Relaxed surfaces of TiFeCo (Imma)

Miller indices refer to the conventional cell with roughly a = 4.8 Å, b = 4.7 Å, c = 6.6 Å. A slab's termination, or an adsorbate's site, needn't be the most stable one. Unless it was free, the lattice is the bulk crystal's, which may come from another functional.

A (101) slab (6 Co, 6 Fe and 6 Ti atoms, net moment 16.1 μB), relaxed in r2SCAN with the first 6 atoms held:
18
Lattice="4.8143 0 0 2.4071 4.12 0 0 0 24.9664" pbc="T T F"
Ti 6.018 3.325 11.264
Co 3.611 1.93 11.746
Ti 1.204 0.536 12.227
Co 3.611 0.513 13.703
Fe 2.407 2.573 13.703
Fe 4.814 2.573 13.703
Ti 3.611 2.128 7.506
Co 1.204 0.751 7.784
Ti 6.018 3.417 8.368
Fe 2.403 1.289 9.779
Fe 4.818 1.289 9.779
Co 3.611 3.348 9.786
Ti 1.204 0.492 15.155
Co 6.018 3.23 15.644
Ti 3.611 1.825 16.239
Co 1.204 1.771 17.503
Fe 2.416 3.853 17.558
Fe 4.805 3.853 17.558

A (101) slab (6 Co, 6 Fe and 6 Ti atoms, net moment 15.4 μB), relaxed in r2SCAN with the first 8 atoms held:
18
Lattice="4.8143 0 0 2.4071 4.12 0 0 0 25.9599" pbc="T T F"
Ti 6.018 3.325 10.782
Co 3.611 1.93 11.264
Ti 1.204 0.536 11.746
Co 3.611 0.513 13.221
Fe 2.407 2.573 13.221
Fe 4.814 2.573 13.221
Ti 1.204 0.491 14.696
Co 6.018 3.217 15.178
Co 1.204 0.58 7.418
Ti 6.018 3.325 7.983
Fe 2.417 1.29 9.29
Fe 4.804 1.29 9.29
Co 3.611 3.341 9.293
Ti 3.611 1.825 15.651
Fe 2.421 3.875 17.123
Fe 4.801 3.875 17.123
Co 1.204 1.792 17.177
Ti 3.611 1.81 18.321

A (011) slab (6 Co, 6 Fe and 6 Ti atoms, net moment 15.3 μB), relaxed in r2SCAN with the first 8 atoms held:
18
Lattice="4.7716 0 0 -2.3253 4.1667 0 0 0 25.9182" pbc="T T F"
Ti -0.024 2.815 10.759
Fe 2.343 1.426 11.255
Ti 4.71 0.036 11.75
Co 2.291 0.055 13.207
Fe 1.129 2.139 13.207
Co 3.514 2.139 13.207
Ti 4.645 0.075 14.664
Fe -0.086 2.852 15.159
Fe -2.294 4.149 7.411
Ti 0.063 2.765 8.029
Co 1.153 0.721 9.294
Fe 3.524 0.732 9.257
Co 2.379 2.808 9.294
Ti 2.272 1.468 15.64
Co -0.142 1.484 17.139
Fe -1.344 3.59 17.094
Co 1.081 3.568 17.139
Ti 2.266 1.471 18.255

A (110) slab (8 Co, 8 Fe and 8 Ti atoms, net moment 21.1 μB), relaxed in r2SCAN with the first 9 atoms held:
24
Lattice="4.7716 0 0 0.1033 4.7705 0 0 0 27.4889" pbc="T T F"
Fe 1.232 1.206 11.613
Co 3.618 1.206 11.613
Ti 2.488 3.584 12.466
Fe 0.018 0.017 13.318
Co 0.069 2.403 13.318
Ti 2.423 1.221 14.171
Co 1.292 3.599 15.023
Fe 3.678 3.599 15.023
Ti 0.059 1.207 15.876
Ti 2.286 1.103 7.598
Co 1.274 3.499 8.185
Fe 3.745 3.574 8.214
Ti 4.762 1.201 9.103
Fe 2.443 2.399 9.909
Co 2.499 4.76 9.906
Ti 0.097 3.615 10.781
Fe 2.467 2.39 16.725
Co 2.419 0.008 16.75
Ti 0.106 3.632 17.597
Fe 1.263 1.206 18.467
Co 3.632 1.214 18.478
Ti 2.502 3.553 19.249
Co 0.108 2.684 19.878
Fe 4.766 0.145 20.194

A (010) slab (10 Co, 10 Fe and 10 Ti atoms, net moment 26.6 μB), relaxed in r2SCAN with the first 12 atoms held:
30
Lattice="4.8317 0 0 0 6.6746 0 0 0 25.5321" pbc="T T F"
Fe 0 0 10.961
Fe 2.416 3.337 10.961
Ti 2.416 0.822 12.164
Ti 0 2.516 12.164
Co 1.208 5.006 12.164
Co 3.624 5.006 12.164
Fe 0 0 13.368
Fe 2.416 3.337 13.368
Co 1.208 1.669 14.571
Co 3.624 1.669 14.571
Ti 0 4.159 14.571
Ti 2.416 5.853 14.571
Ti 2.416 0.837 7.461
Ti 0 2.5 7.461
Co 1.208 5.006 7.601
Co 3.624 5.006 7.601
Fe 0 0.099 8.474
Fe 2.416 3.238 8.474
Co 1.208 1.669 9.786
Co 3.624 1.669 9.786
Ti 0 4.174 9.752
Ti 2.416 5.838 9.752
Fe 0 0.002 15.793
Fe 2.416 3.335 15.793
Ti 2.416 0.758 16.892
Ti 0 2.579 16.892
Co 1.208 5.006 17.058
Co 3.624 5.006 17.058
Fe 0 0.14 18.117
Fe 2.416 3.197 18.117

A (001) slab (8 Co, 8 Fe and 8 Ti atoms, net moment 21.6 μB), relaxed in r2SCAN with the first 9 atoms held:
24
Lattice="4.8143 0 0 0 4.8317 0 0 0 27.2276" pbc="T T F"
Co 1.204 1.208 11.534
Co 1.204 3.624 11.534
Ti 3.611 0 12.381
Fe 0 2.416 13.203
Fe 2.407 2.416 13.203
Ti 1.204 0 14.025
Co 3.611 1.208 14.872
Co 3.611 3.624 14.872
Ti 1.204 2.416 15.719
Ti 1.204 0 7.594
Co 3.611 1.284 8.194
Co 3.611 3.548 8.194
Ti 1.204 2.416 9.103
Fe 2.416 0 9.857
Fe 4.806 0 9.857
Ti 3.611 2.416 10.746
Fe 0 0 16.548
Fe 2.407 0 16.548
Ti 3.611 2.416 17.392
Co 1.204 1.19 18.266
Co 1.204 3.642 18.266
Ti 3.611 0 19.03
Fe 2.437 2.416 19.819
Fe 4.784 2.416 19.819

A (121) slab (24 Co, 24 Fe and 24 Ti atoms, net moment 63.4 μB), relaxed in r2SCAN:
72
Lattice="4.7716 0 0 0.3277 15.8694 0 0 0 27.0023" pbc="T T F"
Co 2.453 1.43 7.642
Ti 2.54 5.736 8.301
Ti 0.286 13.645 8.297
Fe 2.701 15.122 8.347
Fe 1.205 3.296 8.376
Co 3.566 3.323 8.425
Fe 4.917 7.44 8.414
Fe 3.731 11.188 8.371
Ti 4.745 0.805 8.631
Co 1.213 11.007 8.572
Ti 2.527 8.698 8.778
Co 4.851 5.149 9.306
Co 2.581 12.979 9.335
Ti 2.386 1.478 10.144
Ti 4.939 9.461 10.242
Fe 4.799 2.972 10.425
Co 1.286 6.929 10.41
Fe 3.692 6.932 10.418
Fe 1.445 14.827 10.407
Co 3.819 14.82 10.407
Fe 2.564 10.891 10.47
Ti 2.412 4.385 10.731
Ti 4.95 12.321 10.744
Co 4.733 0.791 11.423
Co 2.514 8.729 11.493
Ti 4.807 5.125 12.21
Ti 2.582 13.07 12.232
Co 1.193 2.586 12.474
Fe 3.582 2.59 12.471
Fe 2.463 6.561 12.454
Fe 1.366 10.547 12.518
Co 3.748 10.547 12.505
Fe 5.005 14.523 12.468
Ti 2.318 0.093 12.711
Ti 4.873 8.026 12.734
Co 2.41 4.403 13.492
Co 4.964 12.373 13.511
Ti 4.729 0.814 14.292
Ti 2.501 8.75 14.268
Fe 2.369 2.253 14.534
Fe 1.236 6.229 14.484
Co 3.626 6.229 14.498
Fe 4.912 10.216 14.548
Co 1.409 14.19 14.528
Fe 3.793 14.186 14.531
Ti 4.792 3.706 14.77
Ti 2.567 11.652 14.792
Co 4.86 8.048 15.509
Co 2.313 0.116 15.58
Ti 2.425 4.455 16.258
Ti 4.962 12.391 16.271
Fe 4.81 5.885 16.533
Fe 1.157 1.949 16.595
Co 3.555 1.956 16.595
Co 1.316 9.847 16.592
Fe 3.683 9.845 16.584
Fe 2.575 13.804 16.577
Ti 2.435 7.315 16.76
Ti 4.988 15.298 16.859
Co 4.793 3.797 17.667
Co 2.524 11.628 17.696
Ti 4.847 8.079 18.224
Ti 2.302 0.102 18.372
Co 1.39 5.769 18.43
Fe 3.643 5.588 18.631
Fe 2.457 9.337 18.589
Fe 1.397 13.481 18.626
Co 3.808 13.454 18.577
Fe 4.673 1.654 18.655
Ti 2.317 3.131 18.705
Ti 4.834 11.041 18.702
Co 4.921 15.346 19.36

A (112) slab (10 Co, 10 Fe and 10 Ti atoms, net moment 26 μB), relaxed in r2SCAN with the first 12 atoms held:
30
Lattice="4.7716 0 0 -0.0177 6.8208 0 0 0 25.4427" pbc="T T F"
Fe 2.532 3.392 10.937
Co 0.137 6.803 10.937
Ti 2.573 0.831 12.12
Ti 0.165 2.537 12.139
Co 1.361 5.094 12.13
Fe 3.746 5.094 12.13
Co 2.584 3.386 13.322
Fe 0.189 6.797 13.322
Fe 1.421 1.678 14.515
Co 3.807 1.678 14.515
Ti 0.23 4.236 14.506
Ti 2.594 5.941 14.524
Fe 3.666 5.089 7.4
Ti 2.457 0.792 7.501
Ti 0.089 2.552 7.515
Co 1.245 5.06 7.581
Co 2.53 3.333 8.431
Fe 0.092 0.045 8.454
Fe 1.32 1.683 9.756
Co 3.709 1.693 9.771
Ti 0.121 4.278 9.762
Ti 2.489 5.923 9.783
Fe 2.658 3.392 15.73
Co 0.226 6.795 15.768
Ti 2.7 0.771 16.82
Ti 0.317 2.613 16.883
Co 1.48 5.068 16.944
Fe 3.849 5.069 16.992
Co 2.804 2.972 17.943
Fe 0.485 0.131 18.035

A (211) slab (20 Co, 20 Fe and 20 Ti atoms, net moment 52.2 μB), relaxed in r2SCAN:
60
Lattice="4.7716 0 0 -0.2924 15.8382 0 0 0 24.9721" pbc="T T F"
Fe 3.62 1.758 7.441
Fe 2.239 3.587 8.341
Ti 3.543 6.049 8.251
Ti 0.89 14.037 8.275
Co 3.259 15.486 8.344
Co 4.601 3.602 8.423
Fe -0.209 11.448 8.389
Co 1.066 8.057 8.496
Co 2.077 11.411 8.518
Ti 1.213 1.149 8.624
Ti 3.438 9.012 8.799
Fe 1.117 5.488 9.293
Fe 3.302 13.302 9.342
Ti 3.612 1.83 10.165
Ti 1.085 9.798 10.28
Co 1.198 3.312 10.41
Fe -0.058 7.258 10.415
Co 2.303 7.256 10.408
Co -0.246 15.131 10.396
Fe 2.158 15.139 10.423
Co 3.436 11.199 10.454
Ti 3.511 4.694 10.695
Ti 0.944 12.653 10.764
Fe 1.221 1.106 11.412
Fe 3.484 9.037 11.511
Ti 1.149 5.47 12.183
Ti 3.372 13.383 12.269
Fe 0.016 2.913 12.441
Co 2.406 2.91 12.447
Co 3.523 6.881 12.486
Fe 2.259 10.85 12.532
Co -0.132 10.852 12.525
Co 0.991 14.8 12.486
Ti 3.674 0.38 12.703
Ti 1.126 8.292 12.789
Fe 3.563 4.726 13.461
Fe 1.054 12.657 13.561
Ti 1.331 1.109 14.208
Ti 3.535 9.068 14.277
Co 3.61 2.563 14.518
Fe -0.175 14.462 14.55
Co -0.028 6.507 14.564
Fe 2.333 6.505 14.557
Co 1.077 10.45 14.562
Co 2.228 14.47 14.576
Ti 1.19 3.964 14.692
Ti 3.434 11.932 14.807
Fe 3.744 0.46 15.63
Fe 1.158 8.275 15.68
Ti 3.609 4.751 16.173
Ti 1.061 12.614 16.348
Co 0.198 2.351 16.454
Co 1.209 5.705 16.476
Co 2.446 10.161 16.549
Fe 2.484 2.315 16.583
Fe 0.036 10.176 16.632
Co 3.495 14.114 16.628
Ti 3.503 7.714 16.721
Ti 1.093 15.563 16.697
Fe 3.426 12.005 17.531

A (013) slab (24 Co, 24 Fe and 24 Ti atoms, net moment 63.1 μB), relaxed in r2SCAN:
72
Lattice="4.8317 0 0 0 15.9106 0 0 0 26.8178" pbc="T T F"
Fe 0 2.153 7.424
Fe 0 4.356 8.308
Ti 2.416 5.874 8.253
Ti 0 13.943 8.293
Co 1.219 0.436 8.385
Co 3.612 0.436 8.385
Fe 2.416 12.109 8.402
Co 1.286 8.483 8.52
Co 3.545 8.483 8.52
Ti 2.416 2.867 8.575
Ti 0 10.836 8.699
Fe 0 6.562 9.286
Fe 2.416 14.485 9.29
Ti 0 2.226 10.133
Ti 2.416 10.153 10.191
Co 1.202 4.77 10.337
Co 3.629 4.77 10.337
Co 1.212 12.708 10.32
Co 3.62 12.708 10.32
Fe 2.416 0.763 10.409
Fe 0 8.714 10.431
Ti 2.416 7.297 10.671
Ti 0 15.27 10.707
Fe 2.416 2.978 11.372
Fe 0 10.933 11.391
Ti 0 6.567 12.172
Ti 2.416 14.518 12.156
Co 1.213 1.191 12.415
Co 3.618 1.191 12.415
Fe 2.416 5.148 12.383
Co 1.207 9.133 12.439
Co 3.624 9.133 12.439
Fe 0 13.122 12.365
Ti 0 3.701 12.627
Ti 2.416 11.661 12.639
Fe 2.416 7.33 13.409
Fe 0 15.306 13.408
Ti 2.416 3.025 14.191
Ti 0 10.975 14.179
Fe 0 1.577 14.435
Co 1.203 5.534 14.403
Co 3.629 5.534 14.403
Co 1.208 13.503 14.379
Co 3.623 13.503 14.379
Fe 2.416 9.514 14.453
Ti 2.416 0.159 14.646
Ti 0 8.118 14.662
Fe 0 3.747 15.446
Fe 2.416 11.703 15.427
Ti 2.416 7.366 16.111
Ti 0 15.339 16.146
Fe 0 5.962 16.409
Fe 2.416 13.922 16.386
Co 1.213 1.955 16.48
Co 3.618 1.955 16.48
Co 1.204 9.928 16.498
Co 3.628 9.928 16.498
Ti 0 12.483 16.627
Ti 2.416 4.499 16.685
Fe 2.416 0.164 17.532
Fe 0 8.151 17.528
Ti 2.416 11.8 18.119
Ti 0 3.858 18.243
Co 1.13 14.153 18.297
Co 3.702 14.153 18.297
Co 1.196 6.29 18.433
Co 3.635 6.29 18.433
Fe 0 10.527 18.415
Fe 2.416 2.37 18.509
Ti 2.416 8.693 18.525
Ti 0 0.851 18.565
Fe 2.416 4.572 19.394

A (103) slab (24 Co, 24 Fe and 24 Ti atoms, net moment 63.6 μB), relaxed in r2SCAN:
72
Lattice="4.8143 0 0 0 15.9581 0 0 0 26.8255" pbc="T T F"
Co 1.204 13.238 7.7
Ti 1.204 1.702 8.242
Ti 3.611 9.643 8.22
Co 1.204 11.036 8.316
Fe 2.46 7.067 8.385
Fe 4.762 7.067 8.385
Fe 0.02 15.165 8.371
Fe 2.387 15.165 8.371
Co 3.611 3.606 8.472
Ti 3.611 12.655 8.626
Ti 1.204 4.65 8.754
Co 3.611 1.05 9.246
Co 1.204 8.913 9.29
Ti 1.204 13.28 10.133
Ti 3.611 5.343 10.21
Fe 2.412 2.797 10.357
Fe 4.809 2.797 10.357
Co 1.204 6.782 10.381
Fe 2.409 10.749 10.368
Fe 4.813 10.749 10.368
Co 3.611 14.783 10.357
Ti 1.204 0.238 10.675
Ti 3.611 8.228 10.676
Co 1.204 4.589 11.409
Co 3.611 12.564 11.373
Ti 3.611 0.956 12.12
Ti 1.204 8.919 12.159
Co 1.204 2.386 12.383
Fe 0.004 6.394 12.429
Fe 2.403 6.394 12.429
Co 3.611 10.379 12.403
Fe 2.41 14.357 12.394
Fe 4.811 14.357 12.394
Ti 3.611 3.852 12.681
Ti 1.204 11.814 12.668
Co 1.204 0.186 13.404
Co 3.611 8.189 13.421
Ti 1.204 4.523 14.145
Ti 3.611 12.52 14.157
Fe 2.412 1.981 14.397
Fe 4.81 1.981 14.397
Co 3.611 5.989 14.442
Fe 0.003 9.976 14.432
Fe 2.404 9.976 14.432
Co 1.204 13.954 14.422
Ti 1.204 7.42 14.705
Ti 3.611 15.414 14.666
Co 3.611 3.786 15.417
Co 1.204 11.77 15.452
Ti 1.204 0.147 16.149
Ti 3.611 8.137 16.15
Co 3.611 1.593 16.444
Fe 0.005 5.578 16.468
Fe 2.402 5.578 16.468
Co 1.204 9.55 16.469
Fe 0.002 13.584 16.457
Fe 2.406 13.584 16.457
Ti 1.204 3.032 16.616
Ti 3.611 11.053 16.693
Co 3.611 15.42 17.535
Co 1.204 7.326 17.58
Ti 3.611 3.725 18.072
Ti 1.204 11.679 18.199
Fe 0.053 1.308 18.441
Fe 2.355 1.308 18.441
Co 1.204 4.769 18.353
Fe 2.427 9.168 18.455
Fe 4.794 9.168 18.455
Co 3.611 13.297 18.51
Ti 3.611 6.673 18.584
Ti 1.204 14.69 18.605
Co 3.611 11.096 19.125

A (100) slab (10 Co, 10 Fe and 10 Ti atoms, net moment 26.5 μB), relaxed in r2SCAN with the first 12 atoms held:
30
Lattice="4.8143 0 0 0 6.6746 0 0 0 25.5714" pbc="T T F"
Co 1.204 1.669 10.974
Co 3.611 5.006 10.974
Fe 0 0 12.182
Fe 2.407 0 12.182
Ti 3.611 2.516 12.182
Ti 1.204 4.159 12.182
Co 1.204 1.669 13.39
Co 3.611 5.006 13.39
Ti 3.611 0.822 14.598
Fe 0 3.337 14.598
Fe 2.407 3.337 14.598
Ti 1.204 5.853 14.598
Fe 0 0 7.468
Fe 2.407 0 7.468
Ti 3.611 2.468 7.522
Ti 1.204 4.207 7.522
Co 1.204 1.723 8.457
Co 3.611 4.952 8.457
Ti 3.611 0.802 9.807
Fe 0 3.337 9.799
Fe 2.407 3.337 9.799
Ti 1.204 5.872 9.807
Co 1.204 1.646 15.839
Co 3.611 5.029 15.839
Ti 3.611 2.487 16.94
Ti 1.204 4.187 16.94
Fe 0 0 17.098
Fe 2.407 0 17.098
Co 1.204 1.937 18.095
Co 3.611 4.738 18.095

A (301) slab (28 Co, 28 Fe and 28 Ti atoms, net moment 72.4 μB), relaxed in r2SCAN:
84
Lattice="4.8143 0 0 0 20.5985 0 0 0 25.6595" pbc="T T F"
Co 1.204 0.929 7.564
Ti 3.611 6.649 7.735
Ti 1.204 17.067 7.818
Co 3.611 3.803 8.201
Fe 0.008 9.123 8.195
Fe 2.399 9.123 8.195
Co 1.204 14.27 8.25
Fe 2.413 19.486 8.161
Fe 4.808 19.486 8.161
Ti 3.611 1.218 8.814
Co 1.204 7.244 8.837
Ti 1.204 11.576 8.819
Co 3.611 17.64 8.932
Ti 1.204 2.892 9.156
Ti 3.611 13.32 9.168
Fe 0.01 5.312 9.622
Fe 2.397 5.312 9.622
Co 3.611 10.592 9.552
Co 1.204 0.172 9.739
Fe 2.422 15.696 9.707
Fe 4.8 15.696 9.707
Ti 3.611 7.789 10.265
Ti 1.204 18.118 10.377
Co 3.611 3.425 10.477
Co 1.204 13.785 10.501
Ti 1.204 9.398 10.635
Ti 3.611 19.679 10.758
Co 1.204 6.672 11.204
Fe 2.41 11.861 11.236
Fe 4.812 11.861 11.236
Fe 0.001 1.53 11.303
Fe 2.406 1.53 11.303
Co 3.611 17.006 11.307
Ti 1.204 3.98 11.818
Ti 3.611 14.321 11.892
Co 3.611 9.945 11.971
Co 1.204 20.238 12.101
Ti 3.611 5.575 12.199
Ti 1.204 15.888 12.308
Co 3.611 2.883 12.83
Fe 0 8.038 12.76
Fe 2.407 8.038 12.76
Co 1.204 13.182 12.83
Fe 0 18.326 12.899
Fe 2.407 18.326 12.899
Ti 1.204 10.476 13.351
Ti 3.611 0.191 13.461
Co 1.204 6.126 13.558
Co 3.611 16.419 13.689
Ti 1.204 1.786 13.842
Ti 3.611 12.043 13.768
Fe 0.001 4.236 14.357
Fe 2.406 4.236 14.357
Co 3.611 9.358 14.352
Fe 2.41 14.503 14.424
Fe 4.812 14.503 14.424
Co 1.204 19.693 14.456
Ti 3.611 6.686 14.901
Ti 1.204 16.966 15.024
Co 3.611 2.341 15.183
Co 1.204 12.58 15.159
Ti 1.204 8.247 15.283
Ti 3.611 18.575 15.394
Co 1.204 5.594 15.921
Fe 0.01 0.454 16.037
Fe 2.397 0.454 16.037
Fe 2.422 10.669 15.952
Fe 4.8 10.669 15.952
Co 3.611 15.773 16.108
Ti 1.204 2.874 16.504
Ti 3.611 13.044 16.492
Co 3.611 8.724 16.728
Ti 3.611 4.548 16.846
Ti 1.204 14.788 16.841
Co 1.204 19.121 16.822
Co 1.204 12.094 17.41
Co 3.611 1.963 17.459
Fe 2.413 6.879 17.498
Fe 4.808 6.879 17.498
Fe 0.008 17.241 17.465
Fe 2.399 17.241 17.465
Ti 1.204 9.297 17.841
Ti 3.611 19.715 17.924
Co 1.204 4.837 18.096
